Relaxed surfaces of NiHf15O32 (P1)

Miller indices refer to the conventional cell with roughly a = 9.4 Å, b = 8.5 Å, c = 9.4 Å, alpha = 110.8°, beta = 114.0°, gamma = 108.0°. A slab's termination, or an adsorbate's site, needn't be the most stable one. Unless it was free, the lattice is the bulk crystal's, which may come from another functional.

A (-311) slab (60 Hf, 4 Ni and 128 O atoms), relaxed in r2SCAN with the first 88 atoms held:
192
Lattice="13.5264 0 0 6.3399 12.898 0 0 0 28.3329" pbc="T T F"
O 3.764 0.765 11.718
O 8.217 3.848 11.736
O 10.478 0.713 11.768
O 6.922 7.24 11.763
O 11.339 10.309 11.843
O 13.751 7.328 11.883
O 18.171 10.27 11.914
O 14.979 3.873 11.975
Hf 4.942 8.106 12.248
Hf 8.494 1.636 12.253
Hf 1.717 1.672 12.268
Hf 11.671 8.153 12.285
Hf 6.715 5.214 12.448
O 11.529 6.132 12.425
Hf 13.482 5.305 12.519
Hf 9.853 11.676 12.512
O 14.697 12.486 12.478
O 7.935 12.57 12.457
O 4.751 6.127 12.552
Hf 16.603 11.566 12.556
O 5.4 3.655 12.736
O 12.124 3.695 12.653
Hf 3.472 4.561 12.7
Hf 10.186 4.591 12.666
Hf 13.357 10.935 12.669
Hf 6.619 11.046 12.701
O 15.289 9.912 12.775
O 8.561 10.13 12.763
Hf 5.24 1.665 12.944
Hf 11.995 1.69 12.883
Ni 15.455 7.981 12.948
Hf 8.411 8.131 12.961
O 15.514 6.048 13.234
O 8.669 5.925 13.272
O 11.823 12.351 13.289
O 18.607 12.362 13.283
O 9.93 2.627 13.436
O 3.228 2.555 13.475
O 6.389 9.078 13.487
O 12.874 9.174 13.571
O 13.911 1.843 13.808
O 7.19 1.855 13.832
O 10.318 8.261 13.848
O 17.06 8.305 13.779
O 6.514 5.522 14.496
O 13.294 5.476 14.523
O 16.417 11.973 14.531
O 9.68 12.005 14.554
O 3.658 4.769 14.908
O 10.471 4.821 14.857
O 14.924 7.905 14.876
O 13.628 11.296 14.902
O 11.706 1.468 14.982
O 6.931 11.384 15.023
O 5.011 1.429 15.054
O 8.159 7.93 15.115
Hf 8.423 5.729 15.407
Hf 15.2 5.693 15.393
Hf 11.648 12.163 15.387
Hf 18.378 12.209 15.424
O 15.063 3.645 15.617
O 8.302 3.729 15.596
Hf 13.422 9.271 15.587
O 18.236 10.188 15.564
Hf 3.443 2.725 15.695
Hf 10.22 2.835 15.651
Hf 6.662 9.362 15.658
O 11.457 10.183 15.691
Hf 13.724 2.094 15.809
Hf 6.986 2.205 15.84
O 5.304 7.752 15.792
Hf 10.178 8.617 15.839
Hf 16.893 8.648 15.805
O 2.129 1.071 15.914
O 8.928 1.289 15.903
O 12.106 7.712 15.876
Hf 5.175 5.746 16.022
Hf 11.947 5.722 16.084
Ni 8.635 12.038 16.087
Hf 15.117 12.188 16.1
O 5.447 3.521 16.422
O 12.19 3.509 16.428
O 15.376 9.982 16.412
O 8.694 10.105 16.373
O 6.756 0.237 16.626
O 9.935 6.612 16.614
O 16.636 6.684 16.576
O 13.241 0.333 16.71
O 8.853 12.596 8.031
O 3.166 3.947 8.215
O 6.281 10.243 8.248
O 13.065 10.396 8.214
O 4.861 6.285 8.623
O 13.679 3.217 8.684
O 11.659 6.171 8.678
O 10.089 9.491 8.701
O 16.859 9.572 8.672
O 7.518 12.585 8.655
O 7.055 3.319 8.826
O 14.8 12.767 8.754
O 4.912 2.04 9.088
O 11.447 2.122 9.068
Hf 4.956 4.134 9.127
Hf 8.068 10.465 9.081
Hf 14.814 10.535 9.122
O 7.983 8.342 9.191
O 14.724 8.437 9.153
Hf 13.441 1.279 9.342
Hf 11.848 4.219 9.256
O 8.513 5.857 9.262
O 18.454 12.573 9.283
Hf 6.878 1.304 9.38
O 15.335 6.075 9.39
Hf 9.903 7.544 9.411
Hf 16.737 7.649 9.382
O 11.815 12.554 9.371
Hf 3.618 0.538 9.614
Hf 15.386 4.04 9.623
Hf 6.609 6.882 9.611
Hf 11.671 10.503 9.621
Hf 10.213 0.514 9.67
Ni 8.63 3.957 9.715
Hf 18.457 10.496 9.657
Hf 13.458 7.045 9.762
O 1.964 1.837 10.084
O 8.812 2.009 10.124
O 5.158 8.32 10.159
O 11.898 8.306 10.159
O 9.579 11.506 10.334
O 13.224 5.048 10.424
O 16.39 11.455 10.362
O 10.354 4.329 10.541
O 6.178 5.127 10.474
O 3.676 4.157 10.7
O 13.587 10.619 10.678
O 6.851 10.667 10.697
O 6.578 1.401 11.332
O 13.275 1.456 11.296
O 9.688 7.837 11.345
O 16.513 7.876 11.337
O 13.9 5.949 16.989
O 7.144 6.004 16.969
O 10.291 12.427 16.961
O 17.039 12.434 17.023
O 13.189 9.553 17.629
O 3.241 3.1 17.67
O 10.043 3.215 17.742
O 6.429 9.575 17.651
O 17.19 8.838 17.941
O 7.294 2.363 17.98
O 13.951 2.45 17.976
O 10.379 8.839 17.985
O 8.077 11.971 17.973
O 4.925 5.524 18.144
O 14.82 11.87 18.118
O 11.716 5.458 18.165
Hf 12.056 3.298 18.49
Hf 0.283 0.427 18.64
Hf 5.17 3.332 18.674
Ni 8.413 3.693 18.66
Hf 3.438 6.92 18.718
Hf 10.267 6.905 18.697
Hf 8.306 9.828 18.687
Hf 15.095 9.793 18.68
Hf 7.127 0.442 18.772
Hf 7.041 6.172 18.919
Hf 10.047 12.689 18.924
O 5.137 1.331 19.043
Hf 13.654 6.202 18.968
O 15.04 7.752 18.995
Hf 16.773 12.678 19.018
O 15.643 5.388 19.117
O 8.349 7.762 19.083
O 12.054 11.856 19.084
O 11.842 1.427 19.185
O 9.001 5.368 19.185
Hf 11.991 9.808 19.181
O 18.841 11.901 19.195
Hf 2.058 3.316 19.261
Hf 5.157 9.84 19.264
O 6.825 4.264 19.54
O 5.484 7.607 19.513
O 2.065 1.114 19.574
O 12.023 7.542 19.605
O 9.866 10.8 19.648
O 13.447 4.267 19.709
O 16.683 10.738 19.661
O 8.825 0.749 19.79
O 3.812 3.505 20.112
O 13.718 9.918 20.097
O 6.959 9.983 20.102
O 4.354 7.995 20.383

A (-311) slab (60 Hf, 4 Ni and 128 O atoms), relaxed in r2SCAN with the first 80 atoms held:
192
Lattice="13.5264 0 0 6.3399 12.898 0 0 0 27.5405" pbc="T T F"
O 10.471 4.821 11.649
O 3.658 4.769 11.699
O 14.924 7.905 11.667
O 13.628 11.296 11.693
O 5.011 1.429 11.845
O 11.706 1.468 11.773
O 6.931 11.384 11.814
O 8.159 7.93 11.906
Hf 8.423 5.729 12.198
Hf 15.2 5.693 12.184
Hf 11.648 12.163 12.179
Hf 18.378 12.209 12.215
Hf 10.22 2.835 12.442
O 15.063 3.645 12.409
O 8.302 3.729 12.387
Hf 13.422 9.271 12.378
Hf 6.662 9.362 12.449
O 18.236 10.188 12.355
Hf 3.443 2.725 12.487
O 11.457 10.183 12.482
Hf 13.724 2.094 12.6
Hf 6.986 2.205 12.631
O 5.304 7.752 12.583
Hf 10.178 8.617 12.63
Hf 16.893 8.648 12.596
O 2.129 1.071 12.705
O 8.928 1.289 12.694
O 12.106 7.712 12.667
Hf 5.175 5.746 12.813
Hf 11.947 5.722 12.875
Ni 8.635 12.038 12.878
Hf 15.117 12.188 12.891
O 5.447 3.521 13.213
O 12.19 3.509 13.219
O 15.376 9.982 13.203
O 8.694 10.105 13.165
O 6.756 0.237 13.417
O 9.935 6.612 13.406
O 16.636 6.684 13.367
O 13.241 0.333 13.501
O 7.091 5.899 13.739
O 10.241 12.362 13.709
O 13.897 5.911 13.762
O 17.025 12.317 13.779
O 13.22 9.579 14.426
O 3.258 3.132 14.461
O 10.047 3.164 14.485
O 6.474 9.532 14.453
O 13.995 2.455 14.832
O 10.365 8.826 14.838
O 17.177 8.878 14.788
O 8.104 11.961 14.806
O 4.886 5.525 14.912
O 7.298 2.543 14.953
O 11.718 5.485 14.984
O 14.866 11.986 15.045
Hf 12.015 3.321 15.318
Hf 8.38 9.749 15.323
Hf 15.13 9.785 15.337
Hf 5.218 3.368 15.354
Hf 0.262 0.43 15.517
O 5.076 1.347 15.494
O 8.244 7.702 15.548
O 15.008 7.785 15.526
Hf 7.029 0.52 15.588
O 11.824 1.342 15.622
Hf 10.15 6.781 15.626
Hf 3.4 6.891 15.581
Hf 6.904 6.151 15.739
O 12.011 11.808 15.722
Hf 10.073 12.705 15.735
O 8.836 5.127 15.845
O 15.634 5.345 15.833
Hf 13.692 6.261 15.77
O 18.813 11.768 15.806
Hf 16.885 12.674 15.77
Ni 9.002 3.196 16.018
Hf 1.957 3.346 16.031
Hf 5.127 9.779 16.014
Hf 11.881 9.803 15.953
O 2.471 3.539 7.926
O 13.451 1.529 8.137
O 6.689 1.486 8.188
O 9.791 8.027 8.168
O 16.53 7.959 8.215
O 3.727 0.69 8.602
O 10.458 0.682 8.647
O 6.848 7.198 8.576
O 11.55 10.353 8.557
O 8.388 3.872 8.659
O 18.342 10.314 8.672
O 13.71 7.399 8.815
O 14.893 3.866 8.854
Hf 1.699 1.639 9.016
Hf 4.829 8.16 9.012
Hf 8.437 1.617 9.066
O 11.498 6.135 9.092
Hf 11.565 8.232 9.063
O 14.698 12.353 9.073
O 7.904 12.489 9.118
O 12.072 3.746 9.209
O 4.747 6.048 9.157
O 5.372 3.67 9.272
Hf 6.745 5.255 9.286
Hf 13.428 5.454 9.337
O 8.487 10.149 9.281
Hf 16.667 11.618 9.347
Hf 9.892 11.682 9.32
O 15.246 9.914 9.416
Hf 12.076 1.692 9.542
Hf 5.292 1.633 9.593
Hf 3.462 4.536 9.561
Hf 10.156 4.559 9.562
Hf 8.444 8.125 9.576
Hf 13.315 10.927 9.559
Ni 15.455 8.011 9.697
Hf 6.585 11.047 9.668
O 15.51 6.034 10.039
O 8.681 5.98 10.103
O 11.869 12.362 10.106
O 18.612 12.396 10.119
O 3.235 2.591 10.321
O 9.97 2.641 10.286
O 6.392 9.086 10.324
O 12.846 9.188 10.429
O 13.954 1.817 10.609
O 10.325 8.308 10.639
O 17.092 8.315 10.563
O 7.23 1.777 10.654
O 6.493 5.457 11.256
O 13.264 5.467 11.293
O 9.691 11.932 11.292
O 16.399 11.922 11.291
O 9.051 1.237 16.332
O 12.144 7.569 16.335
O 2.193 1.122 16.371
O 5.388 7.571 16.354
O 9.818 10.706 16.534
O 13.469 4.308 16.621
O 16.632 10.647 16.579
O 6.421 4.373 16.669
O 13.8 10.012 16.924
O 3.873 3.556 16.957
O 10.76 3.644 16.952
O 7.113 10.002 16.967
O 6.824 0.653 17.594
O 13.546 0.722 17.578
O 16.793 7.118 17.571
O 10.03 7.135 17.738
O 7.152 6.479 17.886
O 10.31 12.88 17.91
O 8.505 3.117 17.999
O 13.954 6.604 17.974
O 11.588 9.519 17.996
O 17.031 12.819 17.966
O 4.88 9.505 18.086
O 1.676 3.068 18.151
Hf 12.098 7.414 18.448
Hf 1.941 0.921 18.631
Hf 8.733 0.926 18.61
Hf 6.993 4.418 18.57
Hf 5.051 7.351 18.587
Hf 16.865 10.832 18.649
Hf 10.16 10.899 18.616
Hf 13.81 4.563 18.663
Hf 3.691 3.803 18.911
Hf 10.474 3.842 18.871
Hf 13.563 10.219 18.919
Hf 6.788 10.262 18.93
O 5.701 2.956 19.041
Hf 8.508 7.289 19.04
Ni 15.649 7.284 19.049
O 15.489 9.254 18.985
O 8.236 11.74 18.992
Hf 12.348 0.928 19.128
O 12.466 3.064 19.089
O 5.12 5.352 19.085
O 11.848 5.499 19.135
O 15.009 11.733 19.081
Hf 5.588 0.878 19.158
O 8.999 9.298 19.255
O 15.634 5.228 19.414
O 11.903 11.593 19.537
O 18.706 11.558 19.523
O 3.535 1.868 19.622
O 10.3 1.929 19.567
O 8.774 5.294 19.584
O 6.67 8.318 19.609
O 13.004 8.499 19.801
O 0.546 1.022 20.049
O 7.354 1.061 20.029
O 17.144 7.578 19.958

A (1-31) slab (60 Hf, 4 Ni and 128 O atoms), relaxed in r2SCAN with the first 80 atoms held:
192
Lattice="14.3719 0 0 6.0573 13.4354 0 0 0 25.8629" pbc="T T F"
O 16.437 4.767 10.816
O 12.261 11.582 10.836
O 19.467 11.6 10.808
O 9.041 4.916 10.864
O 13.035 3.883 10.979
O 6.043 3.997 10.957
O 8.946 10.561 11.017
O 16.15 10.595 10.98
Hf 4.109 4.822 11.339
Hf 7.052 11.535 11.344
Hf 11.105 4.871 11.362
Hf 14.241 11.487 11.399
Hf 10.405 12.037 11.448
Hf 17.606 12.05 11.436
Hf 14.581 5.255 11.453
Hf 2.224 1.284 11.626
Hf 9.398 1.282 11.567
Hf 5.215 7.996 11.598
Hf 12.465 8.017 11.566
Hf 5.602 1.781 11.66
Hf 12.765 1.793 11.695
Ni 7.381 5.434 11.738
Hf 8.614 8.458 11.653
Hf 15.706 8.478 11.696
O 13.913 9.443 11.696
O 3.734 2.751 11.999
O 10.858 2.754 12.041
O 6.738 9.405 11.974
O 7.55 1.733 12.222
O 14.735 1.817 12.174
O 10.589 8.42 12.23
O 17.689 8.484 12.248
O 8.527 12.784 12.442
O 5.673 6.023 12.483
O 12.703 6.065 12.456
O 15.741 12.77 12.451
O 5.378 0.024 12.69
O 12.507 0.033 12.667
O 8.38 6.672 12.656
O 15.563 6.708 12.668
O 7.813 4.34 13.173
O 14.97 4.292 13.211
O 10.778 11.047 13.235
O 17.987 11.032 13.173
O 3.485 5.017 13.378
O 10.634 4.975 13.44
O 6.481 11.598 13.392
O 13.677 11.516 13.475
O 5.637 2.603 13.645
O 12.803 2.584 13.672
O 8.664 9.205 13.653
O 15.64 9.354 13.701
O 2.32 1.598 13.817
O 5.262 8.321 13.816
O 12.642 8.436 13.793
O 9.487 1.564 13.854
Hf 7.594 2.537 14.181
Hf 14.783 2.49 14.235
Hf 10.708 9.26 14.175
Hf 17.704 9.309 14.199
Hf 10.947 3.04 14.285
Hf 3.776 3.053 14.272
Hf 6.808 9.694 14.289
Hf 15.997 5.72 14.403
Hf 11.814 12.434 14.435
Hf 19.064 12.455 14.402
O 14.454 0.446 14.533
Hf 8.823 5.722 14.463
Hf 4.992 6.231 14.531
Hf 12.201 6.219 14.496
Hf 7.933 12.916 14.532
Hf 15.213 12.896 14.49
Ni 13.98 9.872 14.575
O 7.28 0.408 14.81
O 10.333 7.189 14.835
O 17.457 7.192 14.878
O 6.962 6.255 15.01
O 14.149 6.171 15.059
O 9.916 12.922 15.084
O 17.188 12.858 15.067
O 4.898 2.175 7.537
O 7.918 8.839 7.565
O 15.085 8.869 7.592
O 12.048 2.185 7.651
O 7.802 2.724 7.847
O 10.774 9.591 7.835
O 9.807 0.211 7.866
O 15.069 2.778 7.941
O 12.838 7.002 7.911
O 5.626 7.101 7.923
O 17.955 9.576 7.88
O 19.339 12.689 7.89
O 16.624 6.193 8.105
O 12.434 12.936 8.123
O 2.516 0.641 8.158
O 9.494 6.207 8.15
Hf 11.73 0.394 8.458
Hf 7.585 7.103 8.538
Hf 14.766 7.176 8.524
Hf 4.56 0.533 8.582
Hf 8.092 0.801 8.598
O 7.23 5.036 8.64
Hf 3.922 7.637 8.637
Hf 11.098 7.584 8.589
Hf 5.93 3.438 8.69
Hf 8.875 10.096 8.73
Hf 13.078 3.365 8.82
Hf 2.019 4.215 8.823
Hf 16.07 10.131 8.803
Hf 4.966 10.91 8.816
Hf 9.082 4.131 8.895
Hf 12.157 10.876 8.866
Ni 1.018 1.208 8.956
O 14.468 4.994 9.13
O 14.191 10.894 9.216
O 10.259 11.8 9.171
O 4.046 4.136 9.272
O 11.118 4.119 9.344
O 7.018 10.847 9.274
O 17.433 11.734 9.268
O 6.133 1.65 9.685
O 13.549 1.589 9.706
O 9.147 8.332 9.695
O 16.338 8.332 9.723
O 12.055 9.018 9.842
O 9.076 2.275 9.864
O 1.924 2.385 9.924
O 4.934 8.987 9.899
O 7.316 13.382 10.343
O 4.154 6.613 10.443
O 11.361 6.614 10.382
O 14.42 13.306 10.402
O 11.295 0.595 10.539
O 4.082 0.56 10.628
O 7.091 7.045 10.627
O 14.257 7.164 10.571
O 1.883 3.766 15.308
O 9.068 3.774 15.301
O 12.249 10.445 15.346
O 4.908 10.488 15.325
O 4.779 4.444 15.512
O 12.029 4.432 15.494
O 7.796 11.133 15.508
O 14.963 11.105 15.505
O 4.044 2.043 16.01
O 14.345 8.788 16.006
O 11.243 2.042 16.065
O 7.066 8.748 16.062
O 6.958 2.646 16.164
O 17.137 9.426 16.195
O 10.045 9.454 16.157
O 14.203 2.533 16.286
O 9.166 0.118 16.601
O 1.795 0.29 16.607
O 5 6.891 16.622
O 12.196 6.915 16.625
O 19.253 12.889 16.601
O 8.932 6.018 16.67
O 16.121 5.989 16.721
O 11.897 12.731 16.661
Hf 3.894 0.203 17.001
Hf 11.275 0.175 16.968
Hf 7.046 6.902 17.004
Hf 14.208 6.878 16.985
Hf 7.27 0.869 17.073
Hf 17.481 7.64 17.069
Hf 10.31 7.68 17.091
Ni 14.41 0.991 17.283
Hf 5.068 3.411 17.265
Hf 12.281 3.447 17.264
Hf 15.788 3.831 17.316
Hf 8.1 10.193 17.281
Hf 15.31 10.167 17.304
Hf 8.593 3.827 17.354
Hf 11.638 10.607 17.365
Hf 18.858 10.592 17.351
O 6.774 4.821 17.747
O 13.949 4.833 17.721
O 9.749 11.586 17.766
O 17.048 11.602 17.755
O 5.355 1.44 18.011
O 3.311 3.935 18.001
O 10.533 3.998 17.976
O 8.441 8.188 18.02
O 15.549 8.197 18.016
O 6.38 10.743 18.013
O 13.563 10.774 17.991
O 12.727 1.48 18.051
O 1.014 2.101 18.295
O 8.266 2.117 18.27
O 4.119 8.884 18.261
O 11.304 8.902 18.298

A (111) slab (60 Hf, 4 Ni and 128 O atoms), relaxed in r2SCAN with the first 80 atoms held:
192
Lattice="14.556 0 0 -6.1912 13.4042 0 0 0 25.7482" pbc="T T F"
O 7.257 5.959 10.74
O -0.008 5.989 10.76
O -3.076 12.734 10.759
O 4.179 12.704 10.808
O 3.41 5.041 10.919
O 10.672 5.02 10.938
O 7.581 11.738 10.939
O 0.257 11.628 11.05
Hf -1.977 5.958 11.307
Hf 5.256 5.981 11.34
Hf 1.86 6.51 11.344
Hf -5.06 12.647 11.345
Hf 2.179 12.69 11.298
Hf 9.159 6.418 11.391
Hf 6.084 13.138 11.426
Hf -1.214 13.176 11.428
Hf 7.155 2.529 11.488
Hf -3.238 9.124 11.536
Hf 3.967 9.119 11.537
Hf -0.135 2.369 11.604
Hf 3.729 2.929 11.633
Hf 11.024 2.921 11.646
Hf 7.867 9.583 11.618
Ni 0.478 9.839 11.806
O -4.798 10.515 11.929
O 2.364 10.499 11.93
O -1.606 3.87 12.015
O 5.597 3.897 11.99
O 9.035 2.906 12.137
O 1.718 2.96 12.151
O -1.323 9.599 12.181
O 5.896 9.606 12.15
O 6.846 0.534 12.366
O 3.746 7.179 12.432
O 10.974 7.188 12.416
O 0.846 8.062 12.507
O 14.214 0.472 12.565
O 3.932 1.194 12.621
O 11.243 1.18 12.634
O 8.069 7.816 12.581
O 8.698 5.443 13.143
O 1.445 5.544 13.114
O 5.628 12.166 13.147
O -1.56 12.195 13.168
O -4.259 12.679 13.217
O -1.415 6.178 13.347
O 2.778 12.783 13.317
O 5.894 6.117 13.377
O 0.545 10.419 13.547
O 3.657 3.759 13.615
O 10.959 3.789 13.566
O 7.836 10.449 13.567
O 7.06 2.793 13.746
O -3.302 9.501 13.726
O 3.96 9.479 13.745
O -0.264 2.684 13.857
Hf 1.658 3.745 14.105
Hf -1.456 10.441 14.147
Hf 5.867 10.418 14.114
Hf 8.975 3.702 14.152
Hf -1.735 4.231 14.235
Hf 5.562 4.193 14.233
Hf 2.447 10.878 14.198
Hf -4.852 10.969 14.151
Hf 3.446 0.174 14.344
Hf 10.797 0.179 14.343
Hf 0.442 6.988 14.295
Hf 7.346 0.638 14.425
Hf 7.709 6.828 14.411
Hf -2.984 7.389 14.44
Hf 4.312 7.381 14.453
Ni -0.043 0.894 14.613
O 1.842 1.554 14.737
O 9.236 1.57 14.736
O 6.237 8.329 14.822
O -1.115 8.357 14.797
O 2.323 7.366 14.944
O 5.374 0.661 14.957
O 12.712 0.654 14.988
O 9.562 7.419 14.958
O 8.543 9.876 7.537
O 4.398 3.282 7.552
O 11.929 3.282 7.637
O 9.167 3.657 7.585
O 1.302 9.948 7.641
O 1.512 3.907 7.817
O 5.686 10.684 7.824
O -0.519 1.316 7.913
O 6.708 1.45 7.856
O -3.678 8.023 7.938
O 3.631 8.109 7.868
O -1.523 10.609 7.92
O 2.96 0.579 8.093
O 10.226 0.586 8.071
O -0.242 7.349 8.138
O 7.029 7.172 8.249
Hf 4.81 1.594 8.482
Hf 12.096 1.552 8.518
Hf 8.5 2.024 8.489
Hf 1.69 8.244 8.549
Hf 8.919 8.197 8.496
Hf 1.202 1.967 8.592
Hf -1.919 8.636 8.593
Hf 5.329 8.716 8.604
Hf 10.662 4.433 8.688
Hf 3.394 4.507 8.715
Hf 7.605 11.213 8.721
Hf 0.041 5.201 8.841
Hf 4.277 11.988 8.839
Hf 0.335 11.141 8.877
Hf -2.971 11.972 8.855
Ni 7.238 5.439 9.065
O 9.083 5.987 9.116
O 1.929 6.088 9.094
O -1.973 5.286 9.246
O -5.034 11.924 9.181
O -1.045 12.831 9.227
O 6.164 12.821 9.187
O 5.378 5.217 9.307
O 2.207 11.998 9.268
O 10.445 2.7 9.684
O 3.085 2.759 9.68
O 7.527 3.588 9.714
O 7.295 9.452 9.658
O 0.134 3.374 9.816
O -2.958 10.105 9.822
O 4.331 10.133 9.816
O 0.236 9.407 9.927
O 8.16 1.095 10.334
O 0.909 1.01 10.391
O -2.187 7.739 10.382
O 5.15 7.753 10.383
O 2.452 8.213 10.425
O 5.277 1.741 10.526
O 9.454 8.315 10.499
O 12.595 1.654 10.576
O 0.161 4.964 15.204
O 4.299 11.632 15.244
O -2.943 11.626 15.263
O 8.682 12.491 15.297
O 7.533 4.936 15.391
O 4.504 5.604 15.413
O 11.78 5.629 15.411
O 1.356 12.269 15.38
O 5.236 3.206 15.949
O 2.125 9.901 15.944
O 9.417 10.014 15.926
O 12.57 3.251 16.001
O 9.863 3.732 15.952
O 2.351 3.836 16.053
O -0.766 10.572 16.104
O 6.479 10.622 16.098
O 0.059 1.406 16.422
O 3.4 0.503 16.55
O 10.707 0.533 16.543
O 4.266 8.085 16.542
O 7.363 1.372 16.556
O 7.552 7.144 16.648
O 0.319 7.202 16.551
O -3.037 8.096 16.554
Hf 5.314 1.352 16.9
Hf 12.553 1.396 16.927
Hf 2.009 2.086 16.946
Hf 2.218 8.045 16.913
Hf 9.479 8.104 16.886
Hf 9.255 2.188 16.97
Hf -1.095 8.81 17.019
Hf 6.187 8.844 17.031
Hf 8.396 11.448 17.087
Hf 4.224 4.606 17.16
Hf 11.436 4.631 17.173
Hf 0.57 5.041 17.233
Ni 7.813 5.308 17.235
Hf 1.117 11.316 17.178
Hf -2.474 11.755 17.275
Hf 4.822 11.766 17.255
O 9.685 5.976 17.474
O 6.023 5.192 17.749
O 2.453 5.992 17.656
O -0.624 12.734 17.672
O 6.678 12.777 17.674
O 2.873 11.922 17.842
O 3.867 2.644 17.929
O 8.237 3.7 17.898
O -1.338 5.257 17.863
O 0.797 9.344 17.948
O 8.07 9.391 17.879
O -4.425 11.987 17.85
O 11.119 2.656 17.98
O 0.86 3.26 18.086
O -2.127 10.051 18.196
O 5.15 10.068 18.198

A (10-1) slab (30 Hf, 2 Ni and 64 O atoms), relaxed in r2SCAN with the first 44 atoms held:
96
Lattice="8.4433 0 0 2.3008 8.2175 0 0 0 30.6612" pbc="T T F"
Hf 3.967 0.111 12.178
Hf 9.302 4.188 12.224
O 4.064 7.886 12.33
O 7.035 3.91 12.504
O 8.964 2.134 12.561
O 6.002 6.233 12.666
Hf 6.763 1.794 12.778
Hf 3.764 5.813 12.777
O 7.981 8.194 13.254
O 2.576 4.153 13.357
O 3.166 1.388 13.534
O 8.517 5.49 13.617
Ni 6.777 5.122 14.075
Hf 1.259 0.742 14.157
O 5.532 2.502 14.313
O 2.604 6.881 14.32
O 4.714 5.015 14.517
O 7.646 0.98 14.559
Hf 3.607 3.038 14.705
Hf 8.97 7.214 14.705
O 1.605 2.43 15.267
O 7.022 6.523 15.267
O 7.509 3.893 15.394
O 4.566 7.891 15.536
Hf 6.427 2.127 16.104
Hf 3.44 6.166 16.147
O 9.65 5.837 16.294
O 4.216 1.697 16.374
O 6.119 0.005 16.48
O 3.067 4.122 16.492
Hf 9.266 3.758 16.579
Hf 6.242 7.828 16.681
O 8.165 2.06 17.204
O 5.127 6.127 17.272
O 5.711 3.372 17.532
O 2.688 7.487 17.521
Hf 9.161 6.853 18.106
Hf 3.771 2.753 18.17
O 8.188 4.813 18.231
O 2.787 0.641 18.306
O 1.683 2.987 18.454
O 7.1 7.118 18.525
Hf 0.73 0.966 18.635
Hf 6.114 5.037 18.646
O 7.973 3.579 7.527
O 4.929 7.646 7.497
O 4.612 1.85 8.4
Hf 6.797 2.189 8.41
O 9.952 5.943 8.45
Hf 3.724 6.294 8.403
O 6.336 0.091 8.597
O 3.259 4.196 8.58
Hf 9.524 3.978 8.782
Hf 6.464 8.084 8.756
O 8.618 1.971 9.237
O 5.502 6.096 9.295
O 3.038 7.528 9.738
O 6.138 3.413 9.778
Hf 4.04 2.914 10.089
Hf 9.416 7.034 10.137
O 3.099 0.798 10.263
O 8.45 4.849 10.337
O 1.972 3.108 10.625
O 7.329 7.196 10.592
Hf 1.032 1.075 10.787
Hf 6.41 5.186 10.824
O 7.507 0.528 11.272
O 4.43 4.635 11.272
O 5.029 1.825 11.598
O 1.92 5.932 11.677
O 7.193 0.355 19.221
O 4.186 4.437 19.239
O 1.759 5.75 19.463
O 4.64 1.753 19.748
Hf 9.091 4.03 20.031
O 6.88 3.675 20.226
O 3.699 7.738 20.159
Hf 5.895 8.167 20.171
O 8.745 1.944 20.508
O 5.668 6.092 20.545
Hf 6.522 1.653 20.737
Hf 3.418 5.648 20.742
O 2.281 3.912 21.227
O 8.329 5.413 21.29
O 7.602 8.134 21.362
Ni 0.66 0.351 21.64
O 2.624 0.994 21.667
Hf 6.35 4.758 22.084
O 2.426 6.822 22.199
O 7.51 0.689 22.337
O 5.738 2.727 22.353
Hf 3.552 2.801 22.448
O 4.372 4.819 22.35
Hf 8.709 6.931 22.465
O 7.24 5.998 23.413
O 2.882 2.843 24.116
